Relaxed surfaces of VTa2HfB4Pb (Immm)

Miller indices refer to the conventional cell with roughly a = 3.1 Å, b = 3.2 Å, c = 47.1 Å. A slab's termination, or an adsorbate's site, needn't be the most stable one. Unless it was free, the lattice is the bulk crystal's, which may come from another functional.

A (001) slab (8 B, 2 Hf, 2 Pb, 4 Ta and 2 V atoms), relaxed in r2SCAN:
18
Lattice="3.1097 0 0 0 3.2511 0 0 0 35.1931" pbc="T T F"
Pb 0 0 7.295
Hf 1.555 1.626 9.812
B 0 0 10.824
B 1.555 0 11.706
Ta 0 1.626 12.497
Ta 1.555 0 14.378
B 0 1.626 15.129
B 1.555 1.626 16.138
V 0 0 16.763
V 1.555 1.626 18.43
B 0 0 19.055
B 1.555 0 20.064
Ta 0 1.626 20.815
Ta 1.555 0 22.696
B 0 1.626 23.487
B 1.555 1.626 24.369
Hf 0 0 25.381
Pb 1.555 1.626 27.898

A (112) slab (40 B, 10 Hf, 10 Pb, 20 Ta and 10 V atoms), relaxed in r2SCAN:
90
Lattice="4.4989 0 0 -0.1 23.4752 0 0 0 25.8806" pbc="T T F"
Pb 0.002 2.441 6.983
Hf 2.225 4.296 7.581
B 1.091 14.166 7.746
B -0.008 5.06 7.808
Ta 3.324 14.817 7.763
Ta 1.059 16.594 7.894
B 3.327 17.247 7.894
B 2.262 10.247 8.531
V -0.01 10.809 8.641
B 0.006 13.035 8.669
V 2.257 12.422 8.8
B 3.398 5.864 8.895
Pb 2.29 21.352 8.947
B 2.239 18.212 8.953
Hf -0.032 19.123 8.998
Ta 1.152 6.499 9.156
B 1.189 9.018 9.226
Pb 2.313 1.352 9.278
Ta 3.426 8.363 9.303
Hf 0.072 3.737 9.884
B 3.433 13.976 9.918
B 2.339 4.699 9.993
Ta 1.18 14.709 9.991
Ta 3.43 16.509 10.111
B 1.173 17.285 10.127
B 0.094 9.939 10.632
V 2.333 10.59 10.712
V 0.09 12.215 10.858
B 2.357 12.871 10.948
B 1.262 5.423 11.234
Ta 3.518 6.213 11.315
B 0.104 18.17 11.282
Hf 2.349 19.141 11.332
Pb 0.086 21.56 11.386
Ta 1.27 8.085 11.489
B 3.52 8.829 11.57
Pb 0.19 1.267 11.885
B 1.277 13.767 12.119
Hf 2.431 3.428 12.209
Ta 3.525 14.54 12.195
B 0.185 4.412 12.282
Ta 1.277 16.401 12.348
B 3.53 17.194 12.386
B 2.445 9.737 12.784
V 0.186 10.382 12.843
V 2.463 12.018 13.038
B 0.204 12.663 13.097
B 3.618 5.206 13.494
Ta 1.372 5.999 13.532
B 2.464 17.988 13.599
Ta 3.623 7.86 13.686
Hf 0.219 18.971 13.672
B 1.372 8.633 13.762
Pb 2.46 21.132 13.995
B 3.629 13.571 14.311
Ta 1.38 14.315 14.391
Pb 2.564 0.84 14.495
Hf 0.3 3.258 14.548
B 2.546 4.229 14.599
Ta 3.63 16.187 14.566
B 1.388 16.976 14.647
B 0.292 9.528 14.933
V 2.56 10.184 15.023
V 0.316 11.81 15.168
B 2.556 12.46 15.249
B 1.476 5.115 15.754
Ta 3.719 5.891 15.769
Ta 1.469 7.691 15.889
B 0.311 17.701 15.888
B 3.715 8.424 15.962
Hf 2.577 18.663 15.996
Ta 3.723 14.036 16.578
Pb 0.337 21.047 16.603
B 1.461 13.382 16.654
Ta 1.497 15.901 16.725
Pb 0.359 1.048 16.933
Hf 2.681 3.277 16.882
B 0.41 4.188 16.927
B 3.75 16.536 16.985
V 0.392 9.978 17.081
B 2.644 9.364 17.211
V 2.66 11.59 17.239
B 0.388 12.153 17.349
B 3.821 5.153 17.986
Ta 1.59 5.805 17.987
Ta 3.824 7.583 18.118
B 1.558 8.233 18.135
B 2.658 17.34 18.072
Hf 0.425 18.104 18.299
Pb 2.647 19.958 18.898

A (101) slab (32 B, 8 Hf, 8 Pb, 16 Ta and 8 V atoms), relaxed in r2SCAN:
72
Lattice="3.2511 0 0 -1.6256 23.4191 0 0 0 26.8892" pbc="T T F"
Hf 1.625 4.516 7.134
Pb 1.625 20.372 7.571
B 0 6.048 7.653
Ta 0 8.531 7.898
Pb 0 2.134 8.235
B 1.626 10.137 8.163
V 1.626 12.39 8.365
B 0 13.882 8.364
Ta 0 16.542 8.455
B 1.626 18.059 8.51
B 0 4.826 8.984
Ta 1.625 6.545 9.186
B 1.625 9 9.491
V 0 10.649 9.621
B 0 12.882 9.813
Ta 1.626 14.664 9.807
B 1.626 17.224 10.026
Hf 0 19.091 9.994
Hf 1.625 3.697 10.476
B 0 5.546 10.673
Ta 0 8.167 10.938
B 1.626 9.911 11.096
V 1.626 12.191 11.273
B 0 13.819 11.355
Ta 0 16.429 11.509
B 1.626 18.119 11.6
Pb 1.626 21.345 11.581
Pb 0 1.137 11.885
B 0 4.487 12.144
Ta 1.625 6.161 12.293
B 1.626 8.786 12.52
V 0 10.421 12.629
B 0 12.71 12.803
Ta 1.626 14.475 12.912
B 1.626 17.124 13.113
Hf 0 19.007 13.244
Hf 1.625 3.38 13.646
B 0 5.263 13.776
Ta 0 7.912 13.978
B 1.626 9.677 14.086
V 1.626 11.966 14.26
B 0 13.601 14.369
Ta 0 16.225 14.596
B 1.626 17.9 14.745
Pb 1.626 21.25 15.005
Pb 0 1.042 15.308
B 0 4.268 15.289
Ta 1.625 5.958 15.38
B 1.626 8.568 15.534
V 0 10.196 15.617
B 0 12.476 15.793
Ta 1.626 14.22 15.951
B 1.626 16.841 16.216
Hf 0 18.69 16.414
Hf 1.626 3.296 16.895
B 0 5.163 16.863
Ta 0 7.723 17.082
B 1.626 9.505 17.076
V 1.626 11.737 17.268
B 0 13.387 17.398
Ta 0 15.842 17.703
B 1.626 17.561 17.905
B 0 4.328 18.379
Ta 1.625 5.845 18.434
B 1.626 8.505 18.525
V 0 9.997 18.524
B 0 12.25 18.726
Pb 1.626 20.253 18.654
Ta 1.626 13.856 18.991
B 1.626 16.339 19.236
Pb 0 2.015 19.319
Hf 0 17.871 19.755

A (118) slab (40 B, 10 Hf, 10 Pb, 20 Ta and 10 V atoms), relaxed in r2SCAN with the first 36 atoms held:
90
Lattice="4.4989 0 0 1.8494 25.0367 0 0 0 26.4446" pbc="T T F"
Ta 3.324 14.313 11.232
B 1.175 8.198 11.288
V 2.249 11.683 11.424
B 4.399 18.031 11.458
B 4.499 12.263 11.648
Pb 2.049 24.904 11.695
Hf 2.149 18.947 11.811
Ta 5.574 16.054 11.902
B 1.275 4.219 12.165
B 3.324 16.784 12.183
Ta 3.524 4.949 12.445
Hf 2.449 2.055 12.536
B 4.599 8.739 12.7
Pb 4.399 21.135 12.652
B 4.699 2.972 12.889
V 2.349 9.32 12.923
Ta 1.275 6.689 13.115
B 3.424 12.805 13.06
Ta 1.175 13.507 13.33
B 3.524 7.391 13.385
V 4.599 10.876 13.522
B 2.249 17.224 13.556
B 2.349 11.457 13.745
Pb 4.399 24.098 13.792
Hf 4.499 18.141 13.908
Ta 3.424 15.247 13.999
B 3.624 3.412 14.262
B 5.674 15.977 14.28
Ta 1.375 4.142 14.543
Hf 0.3 1.248 14.634
Pb 2.249 20.328 14.75
B 2.449 7.932 14.797
B 2.55 2.165 14.986
V 4.699 8.513 15.02
Ta 3.624 5.882 15.212
B 1.275 11.998 15.157
Pb 4.51 2.081 7.388
B 1.079 6.069 8.061
Hf 2.229 3.918 8.277
Ta 3.309 6.663 8.292
B 4.49 4.755 8.597
B 4.415 10.378 8.72
Ta 1.083 8.338 8.993
V 2.14 10.887 8.965
B 3.242 14.434 8.952
B 3.331 9.013 9.068
Ta 5.48 15.044 9.138
Pb 2.323 0.596 9.276
B 2.05 18.68 9.342
V 4.415 12.445 9.477
B 2.158 13.075 9.51
Hf 4.273 19.535 9.559
Ta 3.216 16.776 9.867
B 5.45 17.483 9.919
Pb 2.044 21.6 10.004
B 3.425 5.094 10.063
Hf 4.592 2.917 10.39
Ta 1.175 5.797 10.38
B 2.347 3.816 10.739
B 2.245 9.529 10.674
V 4.483 10.119 10.913
Ta 3.42 7.508 11.01
B 1.083 13.632 10.987
Ta 3.529 12.688 15.435
B 1.366 6.564 15.457
V 2.465 10.077 15.532
B 4.601 16.38 15.706
B 4.703 10.667 15.77
Ta 1.275 14.399 16.064
Hf 2.356 17.279 16.054
B 3.524 15.101 16.381
Pb 2.254 23.633 16.44
B 1.499 2.713 16.526
Ta 3.732 3.42 16.578
Hf 2.675 0.661 16.886
B 4.79 7.121 16.935
V 2.533 7.75 16.968
B 0.4 1.516 17.102
Pb 4.625 19.6 17.168
Ta 1.469 5.152 17.306
B 3.618 11.182 17.377
B 3.707 5.762 17.493
V 4.809 9.309 17.479
Ta 1.367 11.858 17.452
B 2.534 9.818 17.725
B 2.459 15.441 17.848
Ta 3.639 13.533 18.153
Hf 4.719 16.278 18.168
B 1.371 14.127 18.383
Pb 2.438 18.114 19.057

A (116) slab (40 B, 10 Hf, 10 Pb, 20 Ta and 10 V atoms), relaxed in r2SCAN with the first 30 atoms held:
90
Lattice="4.4989 0 0 -0.3001 24.3205 0 0 0 24.9158" pbc="T T F"
B 2.349 4.098 10.581
Ta 1.075 16.423 10.629
B 1.175 8.543 10.694
B 0 12.625 10.702
B 3.324 17.174 10.845
Pb -0.1 21.55 10.938
Pb 0.2 0.279 11.818
B 1.275 4.655 11.911
Ta 3.524 5.406 12.128
B 0.1 9.204 12.054
B 3.424 13.286 12.062
V 2.349 9.802 12.227
B 2.249 17.731 12.176
Ta 1.175 14.008 12.271
Hf 0 18.675 12.448
Hf 2.449 2.531 12.468
Ta 1.275 7.198 12.645
B 0.2 3.475 12.74
V 0.1 11.404 12.689
Ta 3.424 15.8 12.788
B 3.524 7.92 12.853
B 2.349 12.002 12.861
B 1.175 16.551 13.005
Pb 2.249 20.927 13.098
Pb 2.249 23.977 13.977
B 3.624 4.032 14.07
B 2.449 8.581 14.214
B 1.275 12.663 14.222
Ta 1.375 4.783 14.287
B 0.1 17.108 14.335
Pb 0.009 2.103 7.296
B 1.079 6.114 7.668
B 2.042 18.742 7.791
Ta 3.307 6.731 7.852
B -0.084 10.478 7.949
B 3.243 14.515 7.858
Hf -0.235 19.623 7.928
Ta 0.98 15.141 7.97
Hf 2.229 3.995 8.09
Pb 2.037 21.659 8.143
V 2.14 11.006 8.152
B -0.011 4.852 8.321
Ta 1.083 8.465 8.397
B 3.331 9.149 8.41
V -0.087 12.597 8.54
B 2.163 13.226 8.529
Ta 3.207 16.911 8.522
B 0.94 17.616 8.498
Pb 2.307 0.782 9.257
B 3.423 5.321 9.754
B 1.087 13.917 9.937
B -0.11 18.308 9.949
Ta 1.177 6.054 10.001
B 2.245 9.804 9.968
V -0.015 10.415 10.156
Ta 3.332 14.619 10.159
Hf 2.114 19.246 10.2
Hf 0.09 3.177 10.266
Ta 3.42 7.82 10.478
V 2.241 12.006 10.547
V 0.208 9.2 14.369
Ta 3.529 13.386 14.438
Hf 0.335 1.96 14.716
Hf 2.359 18.029 14.65
Ta 3.617 6.587 14.757
V 2.465 10.79 14.76
B 0.204 11.402 14.948
Ta 1.272 15.152 14.915
B 2.559 2.898 14.967
B 1.362 7.289 14.979
B 3.526 15.885 15.162
Pb 0.143 20.424 15.658
B 1.509 3.59 16.418
Ta 3.742 4.295 16.394
B 0.287 7.98 16.387
V 2.537 8.609 16.375
B 3.617 12.057 16.506
Ta 1.367 12.74 16.518
B 2.46 16.353 16.594
V 0.31 10.2 16.764
Hf 0.22 17.211 16.825
Pb 0.112 23.867 16.773
Ta 1.47 6.065 16.946
Hf 2.684 1.583 16.987
B 2.534 10.728 16.967
B 0.407 2.464 17.125
B 3.705 6.691 17.058
Ta 3.641 14.475 17.064
B 1.371 15.092 17.248
Pb 2.441 19.103 17.62

A (114) slab (40 B, 10 Hf, 10 Pb, 20 Ta and 10 V atoms), relaxed in r2SCAN with the first 30 atoms held:
90
Lattice="4.4989 0 0 2.0494 23.7957 0 0 0 25.6831" pbc="T T F"
B 4.899 11.205 10.91
Pb 4.799 23.232 10.935
Ta 3.824 6.401 11.13
B 1.575 7.14 11.272
Hf 0.5 1.738 11.377
B 2.75 2.703 11.563
B 2.65 16.424 11.914
Hf 4.899 17.389 12.099
B 3.824 11.987 12.204
Ta 1.575 12.725 12.346
Pb 2.65 19.69 12.542
B 4.999 7.922 12.567
V 2.75 8.533 12.684
Ta 3.824 14.557 12.699
B 1.675 3.378 12.837
B 1.575 15.325 12.846
Ta 3.924 4.146 12.985
V 4.999 10.17 12.999
B 2.75 10.781 13.116
Pb 2.65 22.808 13.141
Ta 1.675 5.977 13.337
B 3.924 6.716 13.479
Hf 2.85 1.313 13.584
B 0.6 2.278 13.77
B 4.999 16 14.12
Hf 2.75 16.964 14.306
B 1.675 11.562 14.411
Ta 3.924 12.301 14.553
Pb 4.999 19.266 14.749
B 2.85 7.497 14.773
Pb 2.435 19.713 7.262
B 2.428 16.967 7.408
Hf 4.661 17.756 7.373
B 3.641 12.797 7.903
Ta 1.374 13.429 7.957
Ta 3.604 15.228 8.344
B 5.844 15.92 8.256
B 4.815 8.8 8.36
Pb 0.403 0.394 8.535
B 1.482 4.428 8.483
V 2.541 9.346 8.514
Ta 3.707 5.06 8.613
B 2.564 11.582 8.696
V 4.809 10.962 8.763
B 3.734 7.519 8.936
Ta 1.484 6.841 8.994
Hf 2.625 2.351 9.096
B 0.391 3.23 9.257
B 4.787 16.768 9.612
Hf 2.522 17.717 9.776
Pb 4.775 20.026 9.849
B 1.484 12.409 10.03
Ta 3.728 13.125 10.187
B 2.645 8.324 10.434
Ta 1.47 14.95 10.485
B 3.826 3.831 10.632
V 4.885 8.949 10.566
B 3.716 15.729 10.63
Ta 1.58 4.592 10.811
V 2.64 10.567 10.813
V 5.109 8.135 14.87
Ta 1.67 14.111 14.872
B 4.033 2.973 15.053
V 2.864 9.753 15.117
B 3.923 14.871 15.051
Ta 1.78 3.752 15.198
B 5.104 10.378 15.249
Ta 4.021 5.578 15.496
B 1.765 6.294 15.653
Pb 5.023 22.472 15.834
Hf 0.728 0.986 15.907
B 2.961 1.935 16.071
B 2.858 15.473 16.426
Hf 5.124 16.351 16.587
B 4.014 11.184 16.747
Ta 1.765 11.862 16.689
V 2.94 7.741 16.92
B 0.686 7.12 16.987
Ta 4.042 13.643 17.07
Pb 2.846 18.308 17.148
V 5.207 9.357 17.169
B 1.768 14.274 17.2
Ta 4.144 3.474 17.339
B 2.933 9.902 17.323
B 1.905 2.783 17.427
Ta 1.876 5.273 17.726
B 4.108 5.905 17.78
Hf 3.088 0.946 18.31
B 0.821 1.735 18.275
Pb 2.864 22.785 18.422

A (110) slab (40 B, 10 Hf, 10 Pb, 20 Ta and 10 V atoms), relaxed in r2SCAN with the first 28 atoms held:
90
Lattice="4.4989 0 0 -2.2494 23.3674 0 0 0 26.2361" pbc="T T F"
Pb 0.2 1.587 11.994
Hf 2.449 3.931 11.994
B 0.2 4.913 11.994
B 2.449 10.228 11.994
V 0.2 10.85 11.994
V 2.449 12.517 11.994
B 0.2 13.139 11.994
B 2.449 18.454 11.994
Hf 0.2 19.437 11.994
Pb -2.049 21.78 11.994
B 3.624 5.817 13.118
Ta 1.375 6.599 13.118
Ta 3.624 8.464 13.118
B 1.375 9.216 13.118
B -0.875 14.152 13.118
Ta 1.375 14.904 13.118
Ta -0.875 16.769 13.118
B 1.375 17.55 13.118
Pb 2.55 1.587 14.242
Hf 0.3 3.931 14.242
B 2.55 4.913 14.242
B 0.3 10.228 14.242
V 2.55 10.85 14.242
V 0.3 12.517 14.242
B 2.55 13.139 14.242
B 0.3 18.454 14.242
Hf 2.55 19.437 14.242
Pb 0.3 21.78 14.242
B 2.276 10.301 7.723
B 0.026 13.066 7.723
V 0.003 10.894 7.79
V 2.253 12.473 7.79
B 1.183 9.15 8.531
B -1.067 14.217 8.531
B 3.431 5.992 8.668
Ta 1.162 6.636 8.67
Ta 3.434 8.478 8.706
Ta 1.185 14.89 8.706
Ta -1.088 16.731 8.67
B 1.182 17.375 8.668
Pb 2.398 1.643 9.516
Pb 0.149 21.725 9.516
Hf 0.064 4.044 9.67
B 2.333 4.997 9.679
B 0.084 18.371 9.679
Hf 2.313 19.324 9.67
B 0.093 10.213 9.844
B 2.343 13.154 9.844
V 2.344 10.873 9.855
V 0.094 12.495 9.855
B 1.27 5.85 10.872
Ta 3.53 6.628 10.902
Ta 1.272 8.451 10.879
B 3.521 9.202 10.9
B 1.272 14.165 10.9
Ta -0.978 14.916 10.879
Ta 1.281 16.739 10.902
B -0.979 17.517 10.872
Ta 1.47 8.476 15.319
B -0.782 9.212 15.344
B 1.468 14.156 15.344
Ta -0.779 14.892 15.319
B 1.484 5.832 15.37
Ta 3.729 6.629 15.366
Ta 1.479 16.739 15.366
B -0.765 17.535 15.37
V 0.403 10.843 16.343
V 2.653 12.524 16.343
B 2.633 10.265 16.511
B 0.384 13.103 16.511
Hf 2.684 4.033 16.576
B 0.413 5.004 16.56
B 2.663 18.364 16.56
Hf 0.435 19.334 16.576
Pb 0.441 1.714 16.985
Pb -1.809 21.653 16.985
Ta 1.595 6.746 17.521
B 1.564 9.211 17.509
B -0.685 14.157 17.509
Ta -0.654 16.621 17.521
Ta -0.67 8.58 17.57
Ta 1.58 14.787 17.57
B 3.855 6.077 17.729
B 1.605 17.29 17.729
B 2.772 5.21 18.762
B 0.523 18.157 18.762
Hf 0.539 4.44 18.941
Hf -1.711 18.927 18.941
Pb 2.764 2.542 19.406
Pb 0.515 20.825 19.406

A (110) slab (40 B, 10 Hf, 10 Pb, 20 Ta and 10 V atoms), relaxed in r2SCAN with the first 36 atoms held:
90
Lattice="4.4989 0 0 -2.2494 23.3674 0 0 0 25.1125" pbc="T T F"
Pb 2.349 1.587 10.871
Hf 0.1 3.931 10.871
B 2.349 4.913 10.871
B 0.1 10.228 10.871
V 2.349 10.85 10.871
V 0.1 12.517 10.871
B 2.349 13.139 10.871
B 0.1 18.454 10.871
Hf 2.349 19.437 10.871
Pb 0.1 21.78 10.871
B 1.275 5.817 11.994
Ta 3.524 6.599 11.994
Ta 1.275 8.464 11.994
B 3.524 9.216 11.994
B 1.275 14.152 11.994
Ta -0.975 14.904 11.994
Ta 1.275 16.769 11.994
B -0.975 17.55 11.994
Pb 0.2 1.587 13.118
Hf 2.449 3.931 13.118
B 0.2 4.913 13.118
B 2.449 10.228 13.118
V 0.2 10.85 13.118
V 2.449 12.517 13.118
B 0.2 13.139 13.118
B 2.449 18.454 13.118
Hf 0.2 19.437 13.118
Pb -2.049 21.78 13.118
B 3.624 5.817 14.242
Ta 1.375 6.599 14.242
Ta 3.624 8.464 14.242
B 1.375 9.216 14.242
B -0.875 14.152 14.242
Ta 1.375 14.904 14.242
Ta -0.875 16.769 14.242
B 1.375 17.55 14.242
B 1.067 6.048 7.534
B -1.182 17.319 7.534
Ta 3.301 6.704 7.586
Ta 1.066 8.512 7.571
B 3.332 9.166 7.594
B 1.083 14.201 7.594
Ta -1.183 14.856 7.571
Ta 1.051 16.664 7.586
Pb 0.052 1.658 8.394
Pb 2.301 21.71 8.394
Hf 2.197 4.079 8.532
B -0.026 5.025 8.541
B 2.223 18.343 8.541
Hf -0.053 19.289 8.532
B 2.255 10.253 8.588
B 0.006 13.114 8.588
V -0.009 10.841 8.761
V 2.24 12.527 8.761
B 3.415 5.861 9.753
Ta 1.179 6.653 9.783
Ta 3.428 8.467 9.792
B 1.18 9.213 9.77
B -1.07 14.155 9.77
Ta 1.179 14.9 9.792
Ta -1.07 16.715 9.783
B 1.166 17.506 9.753
B 0.3 10.221 15.28
V 2.557 10.878 15.268
V 0.307 12.49 15.268
B 2.55 13.147 15.28
Hf 0.321 3.992 15.431
B 2.553 4.964 15.423
B 0.303 18.404 15.423
Hf 2.571 19.375 15.431
Pb 2.575 1.677 15.831
Pb 0.325 21.691 15.831
Ta 3.741 6.666 16.419
Ta 1.492 16.701 16.419
Ta 1.47 8.513 16.45
Ta -0.78 14.855 16.45
B 1.492 6.01 16.616
B -0.795 9.171 16.569
B 1.455 14.196 16.569
B -0.757 17.357 16.616
V 0.393 10.896 17.334
V 2.643 12.471 17.334
B 2.624 10.315 17.407
B 0.375 13.052 17.407
B 0.405 5.108 17.629
B 2.654 18.259 17.629
Hf 2.671 4.356 17.806
Hf 0.422 19.011 17.806
Pb 0.397 2.455 18.252
Pb -1.853 20.913 18.252

A (118) slab (40 B, 10 Hf, 10 Pb, 20 Ta and 10 V atoms), relaxed in r2SCAN with the first 36 atoms held:
90
Lattice="4.4989 0 0 1.8494 25.0367 0 0 0 25.5048" pbc="T T F"
B 1.175 8.198 10.818
Ta 3.324 14.313 10.762
V 2.249 11.683 10.954
B 4.399 18.031 10.988
B 4.499 12.263 11.178
Pb 2.049 24.904 11.225
Hf 2.149 18.947 11.341
Ta 5.574 16.054 11.432
B 1.275 4.219 11.695
B 3.324 16.784 11.713
Ta 3.524 4.949 11.975
Hf 2.449 2.055 12.066
B 4.599 8.739 12.23
Pb 4.399 21.135 12.183
B 4.699 2.972 12.419
V 2.349 9.32 12.453
Ta 1.275 6.689 12.645
B 3.424 12.805 12.59
B 3.524 7.391 12.915
Ta 1.175 13.507 12.86
V 4.599 10.876 13.052
B 2.249 17.224 13.086
B 2.349 11.457 13.275
Pb 4.399 24.098 13.322
Hf 4.499 18.141 13.438
Ta 3.424 15.247 13.529
B 3.624 3.412 13.792
B 5.674 15.977 13.81
Ta 1.375 4.142 14.073
Hf 0.3 1.248 14.164
B 2.449 7.932 14.327
Pb 2.249 20.328 14.28
B 2.55 2.165 14.516
V 4.699 8.513 14.551
Ta 3.624 5.882 14.742
B 1.275 11.998 14.687
B 1.075 6.02 7.6
Ta 3.312 6.619 7.82
Hf 2.221 3.861 7.878
Pb 4.295 22.83 7.852
B 4.486 4.71 8.157
B 4.415 10.364 8.246
Ta 1.083 8.321 8.52
V 2.141 10.881 8.495
B 3.246 14.435 8.485
B 3.331 8.998 8.585
Ta 5.481 15.046 8.668
Pb 2.409 0.894 8.839
B 2.053 18.666 8.848
V 4.417 12.438 9.006
B 2.159 13.074 9.04
Hf 4.28 19.571 9.061
Ta 3.221 16.778 9.397
B 5.449 17.484 9.44
B 3.428 5.1 9.608
Pb 2.064 21.73 9.711
Hf 4.604 2.904 9.88
Ta 1.176 5.805 9.917
B 2.244 9.525 10.201
B 2.344 3.818 10.282
V 4.485 10.116 10.439
Ta 3.419 7.506 10.541
B 1.083 13.63 10.515
B 1.367 6.566 14.989
Ta 3.529 12.69 14.964
V 2.464 10.08 15.066
B 4.604 16.378 15.222
B 4.704 10.671 15.304
Ta 1.273 14.391 15.588
Hf 2.344 17.292 15.624
Pb 2.235 23.503 15.794
B 3.521 15.096 15.897
B 1.5 2.711 16.065
Ta 3.727 3.418 16.108
Hf 2.669 0.625 16.444
B 4.79 7.122 16.465
V 2.531 7.758 16.499
B 0.396 1.53 16.657
Pb 4.539 19.302 16.666
Ta 1.467 5.15 16.837
B 3.618 11.197 16.919
B 3.703 5.761 17.02
V 4.807 9.315 17.01
Ta 1.366 11.875 16.984
B 2.534 9.832 17.259
B 2.463 15.486 17.348
Hf 4.727 16.335 17.627
Ta 3.636 13.577 17.685
Pb 4.503 22.403 17.653
B 1.374 14.176 17.904
